Relaxed point defects in YAlO3 (P63cm)

Each is one defect in a periodic cell, named by the atoms that it adds and removes. Nearby atoms may have rearranged, and its site needn't be the most stable one. Unless it was free, the lattice is the bulk crystal's, which may come from another functional.

One O vacancy (Al18O53Y18, charge +2), loosely relaxed in r2SCAN:
89
Lattice="8.9016 5.1393 0 0 10.2787 0 0 0 11.4764" pbc="T T T"
Y 2.964 5.154 0.001
Y 0.013 10.274 0
Y 5.926 10.27 0.001
Y 0 3.429 0.154
Y 5.935 3.428 0.352
Y 2.967 8.566 0.426
Y 0.003 6.861 0.476
Y 5.928 6.85 0.477
Y 2.975 11.988 0.476
O 4.793 5.086 1.308
O 5.07 11.888 1.309
O 7.943 13.865 1.309
O 1.869 3.54 1.446
O 2.053 6.721 1.367
O 8.068 6.891 1.444
O 5.024 8.696 1.367
O 7.869 10.129 1.447
O 1.827 10.282 1.365
O 5.936 3.427 2.988
O 5.889 6.741 2.954
O 2.966 8.566 2.994
O 3.087 12.007 2.954
O 8.831 12.087 2.955
Al 2.366 3.422 3.131
Al 4.967 5.1 3.135
Al 7.718 6.522 3.129
Al 1.992 6.894 3.139
Al 4.903 8.56 3.139
Al 2 10.244 3.139
Al 7.722 10.615 3.131
Al 4.968 12.032 3.136
Al 7.869 13.705 3.136
O 3.084 5.118 3.346
O 5.893 10.391 3.346
O 8.829 15.328 3.345
O 1.835 3.303 4.806
O 7.879 7.038 4.804
O 8.091 10.217 4.806
O 1.896 6.954 4.912
O 4.901 8.445 4.912
O 2.106 10.301 4.912
O 5.126 5.132 4.953
O 4.864 12.152 4.954
O 7.818 13.556 4.954
Y 2.981 5.142 5.737
Y 5.929 10.29 5.739
Y 8.896 15.407 5.74
Y 2.966 1.712 6.197
Y 5.937 3.427 6.226
Y 0.002 6.852 6.197
Y 5.936 6.856 6.197
Y 2.969 8.566 6.181
Y 8.901 8.566 6.167
O 0.895 1.602 7.052
O 3.86 3.561 7.071
O 1.134 5.114 7.052
O 7.09 5.159 7.071
O 3.878 6.732 7.053
O 0.925 8.696 7.053
O 6.875 8.705 7.052
O 4.102 10.272 7.053
O 6.857 11.84 7.071
O 0.018 6.862 8.69
O 5.921 6.866 8.69
O 2.969 8.568 8.726
O 2.967 11.976 8.69
O 0.001 3.428 8.806
O 5.936 3.429 8.753
Al 1.009 1.692 8.858
Al 3.938 3.422 8.874
Al 1 5.168 8.858
Al 6.929 5.161 8.874
Al 3.96 6.863 8.873
Al 0.997 8.561 8.873
Al 6.896 8.564 8.858
Al 3.949 10.278 8.874
Al 6.94 11.98 8.874
O 2.968 5.158 9.082
O 0.016 10.273 9.082
O 5.922 10.273 9.082
O 1.116 1.786 10.663
O 3.966 3.297 10.678
O 0.865 5.214 10.662
O 6.807 5.198 10.678
O 4.037 6.97 10.69
O 1.051 8.44 10.69
O 6.922 8.421 10.663
O 3.817 10.29 10.691
O 7.033 12.066 10.679

One Y vacancy (Al18O54Y17, charge -3), loosely relaxed in r2SCAN:
89
Lattice="8.9016 5.1393 0 0 10.2787 0 0 0 11.4764" pbc="T T T"
Y 2.898 5.094 -0.001
Y 8.892 5.225 0.001
Y 2.969 8.568 0.374
Y 2.876 1.763 0.468
Y 5.933 3.428 0.479
Y 0.007 6.752 0.467
Y 6.021 6.913 0.467
O 4.817 5.171 1.334
O 2.082 6.753 1.343
O 4.983 8.708 1.343
O 1.838 10.243 1.342
O 4.985 11.869 1.335
O 8.001 13.803 1.335
O 2.184 3.59 1.41
O 7.95 6.596 1.411
O 7.669 10.38 1.412
O 5.934 3.427 2.99
O 0.069 6.866 3.025
O 5.891 6.907 3.025
O 2.968 8.567 3.027
O 2.943 11.928 3.025
Al 1.92 3.411 3.12
Al 4.948 5.181 3.122
Al 1.993 6.884 3.148
Al 7.924 6.917 3.121
Al 4.913 8.565 3.149
Al 7.958 10.24 3.121
Al 1.996 10.253 3.148
Al 4.907 11.974 3.122
Al 7.949 13.683 3.123
O 0 3.428 3.155
O 2.985 5.223 3.391
O 0.065 10.217 3.391
O 5.849 10.255 3.391
O 1.951 3.311 4.936
O 5.102 5.148 4.929
O 7.826 6.936 4.936
O 8.027 10.317 4.936
O 4.862 12.127 4.93
O 7.839 13.568 4.931
O 1.903 7.003 4.972
O 4.855 8.428 4.973
O 2.144 10.272 4.972
Y 2.977 5.158 5.714
Y 0.009 10.264 5.713
Y 5.915 10.282 5.714
Y 0 3.429 6.106
Y 5.935 3.429 6.154
Y 5.93 6.841 6.196
Y 2.967 8.568 6.227
Y 2.981 11.996 6.195
Y 8.893 12.005 6.196
O 0.911 1.597 7.047
O 3.901 3.574 7.032
O 1.13 5.133 7.048
O 7.077 5.118 7.033
O 6.861 8.695 7.047
O 6.826 11.873 7.033
O 3.868 6.716 7.067
O 0.914 8.714 7.067
O 4.12 10.273 7.066
O 5.923 6.797 8.631
O 3.027 12.015 8.631
O 8.856 12.038 8.631
O 0.001 3.43 8.674
O 5.935 3.43 8.675
O 2.968 8.569 8.704
Al 0.976 1.737 8.854
Al 3.974 3.428 8.856
Al 0.98 5.123 8.855
Al 6.914 5.128 8.857
Al 3.972 6.818 8.878
Al 0.947 8.576 8.878
Al 6.947 8.57 8.855
Al 3.983 10.315 8.878
Al 6.916 12.012 8.856
O 3.015 5.098 9.031
O 8.837 5.123 9.033
O 5.949 10.347 9.032
O 1.178 1.695 10.577
O 0.91 5.317 10.578
O 6.813 8.413 10.578
O 4.044 3.289 10.651
O 6.756 5.137 10.652
O 4.025 6.944 10.657
O 1.033 8.465 10.657
O 3.843 10.296 10.657
O 7.002 12.14 10.653
Y 6.009 10.245 11.475

One Y vacancy (Al18O54Y17, charge -2, atomic moments summing to 0.9 μB), loosely relaxed in r2SCAN:
89
Lattice="8.9016 5.1393 0 0 10.2787 0 0 0 11.4764" pbc="T T T"
Y 2.967 8.568 0.389
Y 2.88 1.75 0.455
Y 5.935 3.429 0.463
Y 0.012 6.764 0.454
Y 6.009 6.91 0.455
O 4.81 5.165 1.333
O 2.073 6.748 1.347
O 4.991 8.703 1.346
O 1.837 10.251 1.347
O 4.992 11.868 1.334
O 7.999 13.813 1.334
O 2.145 3.594 1.401
O 7.972 6.629 1.4
O 7.689 10.342 1.401
O 5.933 3.429 2.989
O 0.038 6.853 3.022
O 5.916 6.887 3.021
O 2.967 8.567 3.023
O 2.947 11.96 3.021
O 0.001 3.427 3.086
Al 1.961 3.408 3.128
Al 4.95 5.165 3.123
Al 1.99 6.875 3.144
Al 7.904 6.88 3.128
Al 4.921 8.566 3.144
Al 1.99 10.259 3.145
Al 7.94 10.274 3.128
Al 4.92 11.984 3.123
Al 7.932 13.691 3.125
O 2.987 5.194 3.386
O 0.038 10.234 3.386
O 5.876 10.27 3.385
O 1.901 3.312 4.933
O 5.102 5.147 4.929
O 7.851 6.98 4.932
O 8.052 10.271 4.933
O 4.862 12.128 4.93
O 7.837 13.569 4.931
O 1.901 6.993 4.958
O 4.863 8.432 4.958
O 2.137 10.278 4.96
Y 2.976 5.154 5.718
Y 0.007 10.268 5.718
Y 5.919 10.282 5.716
Y 0.001 3.428 6.194
Y 5.933 3.429 6.164
Y 5.926 6.845 6.192
Y 2.967 8.566 6.214
Y 2.979 11.994 6.194
Y 8.897 12.005 6.193
O 3.891 3.571 7.036
O 7.078 5.129 7.035
O 6.834 11.867 7.035
O 0.915 1.586 7.058
O 1.138 5.143 7.056
O 3.87 6.719 7.061
O 0.916 8.711 7.06
O 6.849 8.697 7.056
O 4.117 10.273 7.061
O 5.922 6.807 8.641
O 3.02 12.008 8.642
O 8.864 12.033 8.641
O 0 3.431 8.683
O 5.935 3.43 8.678
O 2.968 8.569 8.701
Al 0.982 1.725 8.861
Al 3.97 3.427 8.859
Al 0.986 5.133 8.859
Al 6.915 5.132 8.858
Al 3.969 6.829 8.874
Al 0.958 8.573 8.874
Al 6.934 8.572 8.859
Al 3.975 10.306 8.875
Al 6.919 12.009 8.858
O 3.008 5.108 9.037
O 8.85 5.126 9.036
O 5.946 10.335 9.037
O 1.174 1.708 10.59
O 0.903 5.307 10.59
O 6.828 8.41 10.591
O 4.036 3.294 10.657
O 6.766 5.141 10.656
O 4.026 6.952 10.659
O 1.038 8.46 10.658
O 3.838 10.292 10.66
O 7.001 12.132 10.657
Y 0.005 0.075 11.465
Y 2.901 5.111 11.466
Y 5.995 10.241 11.465

One Al vacancy (Al17O54Y18, charge -3), loosely relaxed in r2SCAN:
89
Lattice="8.9016 5.1393 0 0 10.2787 0 0 0 11.4764" pbc="T T T"
Y 0.056 10.279 0.034
Y 5.928 3.422 0.434
Y 5.928 6.857 0.434
Y 8.89 8.565 0.459
Y 8.89 11.993 0.459
Y 2.957 8.588 0.617
Y 2.959 11.97 0.617
O 1.832 10.279 1.219
O 1.991 3.629 1.292
O 4.781 5.14 1.318
O 1.99 6.649 1.291
O 7.964 6.749 1.303
O 5.11 8.728 1.311
O 7.751 10.278 1.308
O 5.11 11.83 1.311
O 7.964 13.808 1.304
O 3.226 2.16 2.918
O 3.227 8.116 2.917
O 5.929 3.439 2.965
O 5.928 6.838 2.965
O 8.885 8.584 2.959
O 8.884 11.97 2.959
Al 2.028 3.473 3.121
Al 4.953 5.138 3.128
Al 2.027 6.805 3.119
Al 7.836 6.832 3.135
Al 4.96 8.484 3.127
Al 7.919 10.277 3.126
Al 4.96 12.072 3.126
Al 7.837 13.724 3.136
O 2.977 5.139 3.353
O 8.351 5.139 3.398
O 5.968 10.277 3.357
O 1.876 3.338 4.94
O 5.102 5.14 4.936
O 1.877 6.941 4.939
O 8.076 10.278 4.941
O 7.82 7.074 4.954
O 4.922 8.436 4.953
O 4.923 12.12 4.952
O 7.82 13.483 4.955
O 2.11 10.278 5.088
Y 0.023 10.279 5.59
Y 2.975 5.14 5.73
Y 5.945 10.278 5.7
Y 2.947 8.599 6.11
Y 2.947 11.958 6.109
Y 0.004 3.426 6.196
Y 0.005 6.853 6.195
Y 5.948 6.862 6.207
Y 5.946 13.695 6.207
O 0.894 1.593 7.078
O 3.882 3.558 7.076
O 1.159 5.14 7.081
O 7.1 5.139 7.069
O 3.882 6.72 7.076
O 0.894 8.686 7.078
O 6.847 8.711 7.08
O 4.135 10.279 7.078
O 6.848 11.847 7.08
O 5.941 6.859 8.703
O 2.964 8.575 8.698
O 8.893 8.584 8.704
O 2.963 11.985 8.698
O 8.893 11.976 8.704
O 5.941 13.701 8.704
Al 1.003 1.717 8.875
Al 3.947 3.397 8.871
Al 0.97 5.14 8.869
Al 6.941 5.141 8.87
Al 3.947 6.883 8.871
Al 1.003 8.564 8.875
Al 6.934 8.571 8.867
Al 3.936 10.28 8.875
Al 6.934 11.989 8.866
O 2.958 5.141 9.083
O 0.012 10.28 9.104
O 5.959 10.28 9.079
O 0.815 5.14 10.647
O 6.996 8.425 10.648
O 6.997 12.133 10.648
O 1.071 1.871 10.664
O 4.019 3.281 10.667
O 6.769 5.14 10.657
O 4.02 6.997 10.666
O 1.071 8.408 10.663
O 3.824 10.279 10.669
Y 2.943 5.14 11.434
Y 5.93 10.28 11.434

One Al vacancy (Al17O54Y18, charge -2, atomic moments summing to 0.9 μB), relaxed in r2SCAN:
89
Lattice="8.9016 5.1393 0 0 10.2787 0 0 0 11.4764" pbc="T T T"
Y 0.034 10.278 0.024
Y 5.928 3.426 0.432
Y 5.929 6.854 0.434
Y 8.89 8.568 0.453
Y 8.891 11.991 0.452
Y 2.956 8.584 0.575
Y 2.955 11.973 0.57
O 1.833 10.28 1.227
O 2.01 3.61 1.301
O 4.782 5.139 1.322
O 2.007 6.667 1.3
O 7.968 6.752 1.303
O 5.083 8.721 1.318
O 7.749 10.279 1.307
O 5.079 11.838 1.318
O 7.967 13.806 1.303
O 3.214 2.146 2.948
O 3.216 8.131 2.947
O 5.931 3.432 2.965
O 5.931 6.844 2.964
O 8.887 8.588 2.96
O 8.887 11.968 2.961
Al 2.009 3.482 3.128
Al 4.957 5.139 3.13
Al 2.012 6.797 3.127
Al 7.84 6.838 3.131
Al 4.973 8.491 3.133
Al 7.92 10.278 3.127
Al 4.975 12.064 3.134
Al 7.84 13.718 3.13
O 2.97 5.138 3.353
O 8.373 5.139 3.38
O 5.971 10.278 3.356
O 1.882 3.327 4.942
O 5.101 5.139 4.935
O 1.883 6.949 4.941
O 7.822 7.064 4.949
O 8.077 10.278 4.943
O 7.823 13.494 4.949
O 4.918 8.437 4.954
O 4.915 12.119 4.953
O 2.117 10.278 5.052
Y 0.005 10.279 5.598
Y 2.976 5.139 5.731
Y 5.95 10.279 5.707
Y 2.96 8.583 6.129
Y 2.958 11.973 6.132
Y 0.005 3.428 6.197
Y 0.005 6.852 6.194
Y 5.947 6.857 6.207
Y 5.945 13.701 6.207
O 0.898 1.581 7.068
O 3.883 3.558 7.075
O 1.159 5.14 7.078
O 7.1 5.139 7.067
O 3.883 6.72 7.075
O 0.899 8.697 7.068
O 6.847 8.707 7.081
O 4.131 10.279 7.073
O 6.848 11.852 7.08
O 5.939 6.857 8.705
O 2.965 8.575 8.697
O 8.899 8.577 8.705
O 2.964 11.985 8.697
O 8.898 11.984 8.706
O 5.938 13.704 8.706
Al 1.002 1.712 8.87
Al 3.951 3.403 8.872
Al 0.976 5.139 8.868
Al 6.936 5.141 8.868
Al 3.951 6.878 8.872
Al 1.003 8.568 8.87
Al 6.931 8.569 8.869
Al 3.935 10.279 8.871
Al 6.93 11.992 8.869
O 2.963 5.14 9.083
O 0.01 10.28 9.1
O 5.948 10.281 9.083
O 1.07 1.864 10.662
O 4.019 3.281 10.667
O 0.827 5.14 10.652
O 6.767 5.14 10.658
O 4.02 6.997 10.667
O 1.072 8.416 10.662
O 6.994 8.43 10.654
O 3.815 10.279 10.67
O 6.993 12.13 10.654
Y 2.955 5.14 11.434
Y 5.927 10.28 11.442

One interstitial O atom (Al18O55Y18, charge -2), loosely relaxed in r2SCAN:
91
Lattice="8.9016 5.1393 0 0 10.2787 0 0 0 11.4764" pbc="T T T"
Y 5.915 10.3 0.003
Y 8.892 15.388 0.159
Y 5.924 6.867 0.398
Y 2.944 1.728 0.462
Y 5.885 3.43 0.467
Y 2.968 8.546 0.479
Y 8.893 11.983 0.471
Y 8.897 8.611 0.585
O 2.083 6.674 1.248
O 2.102 3.593 1.258
O 4.749 5.194 1.259
O 5.052 8.67 1.336
O 7.706 10.312 1.329
O 4.978 11.882 1.264
O 7.883 13.716 1.368
O 7.944 6.781 1.461
O 1.913 10.265 1.521
O 5.681 3.546 2.948
O 0.222 3.83 2.918
O 0.242 6.866 2.947
O 2.98 1.939 2.963
O 5.752 6.796 2.976
O 2.978 8.316 2.976
Al 1.993 3.506 3.125
Al 4.847 5.137 3.127
Al 2.011 6.801 3.125
Al 4.767 8.452 3.143
Al 4.97 12.05 3.144
Al 7.552 6.545 3.186
Al 2.703 10.351 3.175
Al 8.138 10.517 3.152
Al 7.557 13.427 3.224
O 2.98 5.159 3.346
O 8.145 4.923 3.433
O 4.517 10.254 3.372
O 6.73 11.645 3.369
O 2.065 10.273 4.838
O 7.809 7.049 4.87
O 1.895 3.327 4.971
O 5.071 5.168 4.983
O 1.914 6.936 4.994
O 4.945 8.374 4.956
O 8.069 10.227 4.982
O 4.77 12.242 5.03
O 7.77 13.432 5.065
Y 5.901 10.363 5.549
Y 8.837 15.356 5.592
Y 2.961 5.129 5.75
Y 2.909 1.723 6.212
Y 5.94 6.872 6.25
Y 8.877 8.549 6.184
Y 2.954 8.559 6.17
Y 8.887 11.965 6.25
Y 5.903 3.429 6.252
O 4.096 10.278 7.044
O 0.845 1.523 7.069
O 3.829 3.556 7.123
O 1.133 5.105 7.111
O 7.105 5.151 7.086
O 3.878 6.744 7.09
O 0.91 8.715 7.062
O 6.82 8.74 7.087
O 6.794 11.812 7.105
O 2.913 1.691 8.727
O 5.928 3.45 8.724
O 5.945 6.845 8.739
O 8.889 8.528 8.72
O 2.937 8.575 8.708
O 8.897 12.011 8.723
Al 0.938 1.678 8.899
Al 3.933 3.416 8.887
Al 0.958 5.116 8.891
Al 6.952 5.134 8.896
Al 3.939 6.877 8.872
Al 0.972 8.589 8.885
Al 6.925 8.573 8.884
Al 3.928 10.27 8.865
Al 6.896 11.986 8.885
O 2.953 5.168 9.088
O 5.887 10.275 9.118
O 8.892 15.392 9.127
O 4.008 3.284 10.648
O 4.032 7.022 10.647
O 0.993 1.792 10.733
O 0.8 5.117 10.668
O 6.823 5.142 10.708
O 1.053 8.476 10.714
O 7.013 8.452 10.684
O 3.761 10.26 10.672
O 6.983 12.127 10.66
Y 2.953 5.145 11.415

One interstitial O atom (Al18O55Y18, charge -1, atomic moments summing to 0.9 μB), loosely relaxed in r2SCAN:
91
Lattice="8.9016 5.1393 0 0 10.2787 0 0 0 11.4764" pbc="T T T"
Y 5.904 10.291 0
Y 8.9 15.408 0.144
Y 5.922 6.868 0.409
Y 8.897 11.995 0.448
Y 2.951 1.729 0.466
Y 5.892 3.436 0.452
Y 2.967 8.543 0.478
Y 8.898 8.604 0.567
O 2.106 3.592 1.266
O 4.752 5.189 1.264
O 2.078 6.676 1.257
O 5.045 8.676 1.343
O 5.005 11.877 1.302
O 7.947 6.789 1.446
O 7.688 10.331 1.382
O 7.899 13.732 1.351
O 1.93 10.273 1.525
O 5.708 3.545 2.945
O 0.226 3.774 2.933
O 0.236 6.873 2.949
O 2.993 1.934 2.984
O 5.764 6.804 2.976
O 2.976 8.337 2.981
Al 2.009 3.503 3.126
Al 4.859 5.138 3.13
Al 2.015 6.814 3.128
Al 8.214 10.468 3.143
Al 7.576 6.578 3.181
Al 4.772 8.45 3.154
Al 2.711 10.313 3.184
O 6.743 11.632 3.238
Al 4.898 12.073 3.157
Al 7.623 13.527 3.174
O 2.979 5.164 3.35
O 8.212 4.972 3.42
O 4.54 10.253 3.398
O 2.07 10.27 4.846
O 7.801 7.056 4.881
O 7.975 10.271 4.931
O 1.903 3.334 4.97
O 5.076 5.153 4.981
O 1.895 6.935 4.991
O 4.911 8.344 4.976
O 4.844 12.216 5.014
O 7.746 13.396 4.994
Y 5.843 10.302 5.649
Y 8.836 15.364 5.591
Y 2.965 5.136 5.754
Y 2.907 1.723 6.196
Y 2.927 8.542 6.185
Y 8.869 8.551 6.17
Y 5.91 3.422 6.261
Y 5.936 6.846 6.253
Y 8.865 11.968 6.253
O 0.85 1.541 7.055
O 3.837 3.543 7.112
O 1.109 5.111 7.095
O 7.115 5.135 7.087
O 3.87 6.734 7.101
O 0.879 8.712 7.062
O 6.815 8.734 7.086
O 4.067 10.272 7.058
O 6.793 11.808 7.114
O 2.908 1.692 8.724
O 5.929 3.447 8.732
O 5.947 6.844 8.739
O 8.885 8.532 8.714
O 2.923 8.573 8.712
O 8.892 12.01 8.731
Al 0.943 1.689 8.893
Al 3.926 3.412 8.884
Al 0.953 5.116 8.886
Al 6.953 5.138 8.899
Al 3.935 6.871 8.88
Al 0.966 8.592 8.889
Al 6.921 8.568 8.887
Al 3.908 10.271 8.877
Al 6.894 11.986 8.893
O 2.94 5.153 9.086
O 0.002 10.27 9.131
O 5.876 10.266 9.113
O 1.007 1.814 10.732
O 4.013 3.277 10.651
O 0.791 5.12 10.67
O 6.827 5.146 10.707
O 4.03 7.018 10.65
O 1.05 8.478 10.715
O 7.015 8.463 10.688
O 3.761 10.267 10.682
O 6.978 12.112 10.669
Y 2.956 5.146 11.421

One interstitial Y atom (Al18O54Y19, charge +3), loosely relaxed in r2SCAN:
91
Lattice="8.9016 5.1393 0 0 10.2787 0 0 0 11.4764" pbc="T T T"
Y 5.971 10.27 0.049
Y 2.975 1.764 0.102
Y 2.964 8.536 0.111
Y 3.049 5.147 0.154
Y 0.046 3.431 0.475
Y 0.071 6.847 0.465
Y 6.032 6.832 0.463
Y 6.063 13.736 0.522
O 1.883 10.307 0.963
O 2.119 6.845 1.287
O 7.788 10.284 1.312
O 8.221 6.542 1.365
O 8.428 14.017 1.379
O 2.137 3.475 1.488
O 4.986 5.126 1.472
O 4.798 8.731 1.517
O 4.562 11.645 1.666
Al 0.664 10.138 2.258
O 6.404 13.25 2.724
O 0.039 6.723 2.963
O 6.155 6.979 2.963
O 8.738 8.588 2.952
O 1.678 8.813 3.038
O 1.41 1.332 3.093
Al 1.603 3.068 3.142
Al 5.493 8.59 3.113
Al 5.495 11.894 3.114
Al 4.91 5.573 3.176
Al 7.995 6.835 3.221
Al 1.876 7.022 3.18
Al 8.081 10.276 3.17
O 6.234 10.231 3.345
Y 3.17 10.314 3.343
Al 8.052 13.509 3.253
O 3.196 5.8 3.385
O 8.268 5.042 3.495
O 4.636 8.653 4.642
O 4.698 11.921 4.677
O 2.016 3.367 4.822
O 5.257 5.101 4.835
O 1.867 7.06 5.048
O 7.907 7.066 5.004
O 8.138 10.274 4.996
O 7.89 13.407 5.032
O 2.266 10.311 5.259
Y 3.028 5.211 5.628
Y 0.081 10.259 5.697
Y 6.003 10.275 5.803
Y 0.06 3.469 6.231
Y 6.025 6.82 6.219
Y 6.004 13.708 6.189
Y 3.022 1.777 6.342
Y 0.051 6.805 6.292
Y 2.983 8.542 6.337
O 7.099 5.127 7.021
O 0.969 1.637 7.063
O 3.98 3.627 7.071
O 1.286 5.11 7.118
O 3.994 6.699 7.072
O 0.933 8.69 7.108
O 6.843 8.694 7.069
O 4.207 10.3 7.134
O 6.81 11.84 7.102
O 0 6.789 8.74
O 6.028 6.842 8.72
O 8.887 8.614 8.713
O 6.019 13.722 8.72
Al 0.975 1.803 8.818
O 3.042 1.793 8.816
Al 6.927 5.14 8.834
Al 1 8.482 8.831
O 3.044 8.511 8.815
Al 4.065 3.509 8.898
Al 1.067 5.122 8.914
Al 4.058 6.788 8.89
Al 6.973 8.574 8.9
Al 4.092 10.285 8.886
Al 6.958 11.984 8.916
O 8.875 5.2 8.965
O 6.045 10.264 9.143
O 3.061 5.145 9.157
O 1.014 1.935 10.586
O 1.002 8.405 10.573
O 3.947 10.298 10.643
O 4.209 3.383 10.737
O 0.954 5.107 10.734
O 6.77 5.129 10.677
O 4.191 6.903 10.708
O 7.011 8.435 10.75
O 6.983 12.126 10.761
Y 0.017 0.031 11.133

One interstitial Al atom (Al19O54Y18, charge +3), loosely relaxed in r2SCAN:
91
Lattice="8.9016 5.1393 0 0 10.2787 0 0 0 11.4764" pbc="T T T"
Y 2.966 5.142 0.041
Y 8.858 5.155 0.024
Y 5.921 3.418 0.477
Y 5.927 6.863 0.484
Y 8.882 8.58 0.458
Y 8.89 12.008 0.475
O 2.165 10.26 1.244
O 2.096 6.88 1.271
O 7.706 10.315 1.317
O 4.843 11.695 1.314
O 7.98 13.856 1.343
O 2.118 3.388 1.357
O 4.801 5.143 1.354
O 7.989 6.742 1.355
O 4.835 8.851 1.352
Al 3.862 10.263 1.915
O 0.011 6.865 2.944
O 5.921 6.891 2.948
O 8.858 8.667 2.923
O 5.915 13.634 2.918
Al 1.805 3.726 3.072
Al 4.929 5.134 3.128
Al 1.983 6.938 3.093
Al 7.929 6.879 3.138
O 3.044 8.674 3.08
Al 7.876 10.311 3.123
Al 7.916 13.688 3.135
O 3.281 11.406 3.198
Al 5.044 12.029 3.242
O 2.896 5.239 3.267
Al 4.992 8.441 3.266
Al 1.887 10.184 3.297
O 5.888 10.246 3.339
O 0.049 10.279 3.295
O 1.926 3.286 4.773
O 5.069 5.132 4.895
O 1.912 7.018 4.897
O 7.846 6.985 4.906
O 8.032 10.29 4.909
O 7.817 13.609 4.912
O 4.893 8.423 5.019
O 4.99 12.158 4.998
O 2 10.192 5.056
Y 2.954 5.152 5.707
Y 8.848 5.142 5.792
Y 5.949 10.278 5.793
Y 2.971 11.979 5.982
Y 8.894 11.995 6.141
Y 0.005 3.438 6.17
Y 5.932 3.445 6.248
Y 5.941 6.842 6.214
Y 2.944 8.546 6.223
O 0.976 1.623 7.044
O 3.818 3.512 7.039
O 1.139 5.146 7.036
O 7.064 5.156 7.094
O 3.872 6.695 7.062
O 0.894 8.674 7.078
O 6.874 8.674 7.053
O 4.046 10.317 7.06
O 6.869 11.883 7.061
O 5.922 3.456 8.696
O 5.94 6.849 8.704
O 8.89 8.585 8.698
O 8.885 11.972 8.716
Al 0.915 1.738 8.823
Al 3.96 3.482 8.826
Al 3.991 6.772 8.84
O 2.964 8.527 8.848
Al 6.949 8.542 8.849
Al 0.864 8.552 8.837
Al 3.993 10.308 8.82
Al 6.949 12.017 8.847
O 2.954 1.743 8.912
Al 0.976 5.145 8.859
Al 6.9 5.155 8.9
O 5.978 10.283 9.021
O 2.942 5.137 9.077
O 8.859 5.159 9.071
O 0.902 1.857 10.634
O 4.109 3.428 10.64
O 4.121 6.848 10.64
O 0.899 8.455 10.627
O 3.926 10.272 10.611
O 0.856 5.137 10.698
O 6.769 5.15 10.724
O 6.986 8.418 10.67
O 6.979 12.154 10.661
Y 2.91 8.47 11.333
Y 6.037 10.288 11.32
Y 2.913 1.803 11.352

O in place of one Y atom (Al18O55Y17, charge +1), loosely relaxed in r2SCAN:
90
Lattice="8.9016 5.1393 0 0 10.2787 0 0 0 11.4764" pbc="T T T"
Y 0.055 0.063 0.046
Y 2.845 5.083 0.031
Y 5.931 3.439 0.131
Y 2.969 8.551 0.188
Y 5.886 6.865 0.349
Y 2.931 1.757 0.461
Y 8.899 11.982 0.464
O 8.652 8.572 0.651
O 8.171 7.426 1.188
O 8.017 9.647 1.167
O 4.854 5.069 1.327
O 4.957 8.666 1.282
O 5.077 11.91 1.319
O 1.854 3.57 1.411
O 2.009 6.776 1.416
O 1.994 10.169 1.415
O 7.889 13.968 1.398
O 8.192 11.729 2.66
O 2.985 1.875 2.936
O 6.152 6.881 2.859
Al 7.624 13.373 3.023
Al 4.993 5.07 3.106
Al 2.374 6.713 3.124
Al 5.105 8.465 3.132
Al 1.848 10.713 3.085
Al 4.896 11.936 3.107
O 0.11 0.665 3.15
Al 1.945 3.474 3.203
O 5.808 13.623 3.232
O 3.068 5.012 3.32
O 3.361 8.14 3.309
O 8.837 8.702 3.329
O 5.968 10.149 3.26
Al 7.885 7.109 3.367
Al 7.784 10.194 3.378
O 8.03 13.649 4.717
O 1.714 6.774 4.766
O 2.117 10.342 4.781
O 5.075 5.286 4.893
O 4.822 11.91 4.911
O 1.932 3.283 5.002
O 5.17 8.402 5.002
O 7.773 6.994 5.13
O 7.971 10.358 5.123
Y 0.029 0.032 5.738
Y 3.008 8.5 5.659
Y 2.964 5.123 5.807
Y 5.956 13.687 5.777
Y 5.919 10.246 5.952
Y 0.006 3.453 6.238
Y 0.009 6.933 6.266
Y 2.997 11.96 6.264
Y 5.904 6.783 6.402
O 4.058 3.541 7.021
O 7.093 4.907 7.02
O 3.698 6.853 7.022
O 1.105 8.747 6.997
O 6.797 12.062 7.044
O 0.922 1.61 7.098
O 1.128 5.197 7.084
O 3.979 10.094 7.052
O 6.869 8.617 7.229
O 5.662 6.366 8.637
O 3.055 11.993 8.638
O 8.859 12.143 8.648
O 0.082 3.52 8.767
Al 1.001 8.613 8.848
Al 3.911 10.249 8.847
Al 1 1.699 8.893
Al 3.993 3.408 8.855
Al 6.889 5.047 8.857
Al 1.065 5.155 8.879
Al 3.896 6.743 8.852
Al 7.129 8.897 8.926
Al 6.942 12.095 8.871
O 2.962 5.054 9.013
O 2.937 8.55 9.023
O 5.998 10.435 8.99
O 5.939 13.68 9.048
O 8.892 15.403 9.036
O 6.676 8.391 10.493
O 1.207 1.677 10.63
O 0.905 5.413 10.606
O 3.912 3.303 10.683
O 6.911 5.229 10.714
O 3.986 6.828 10.7
O 0.925 8.494 10.726
O 3.887 10.358 10.655
O 7.069 12.011 10.725
Y 5.904 10.238 11.453
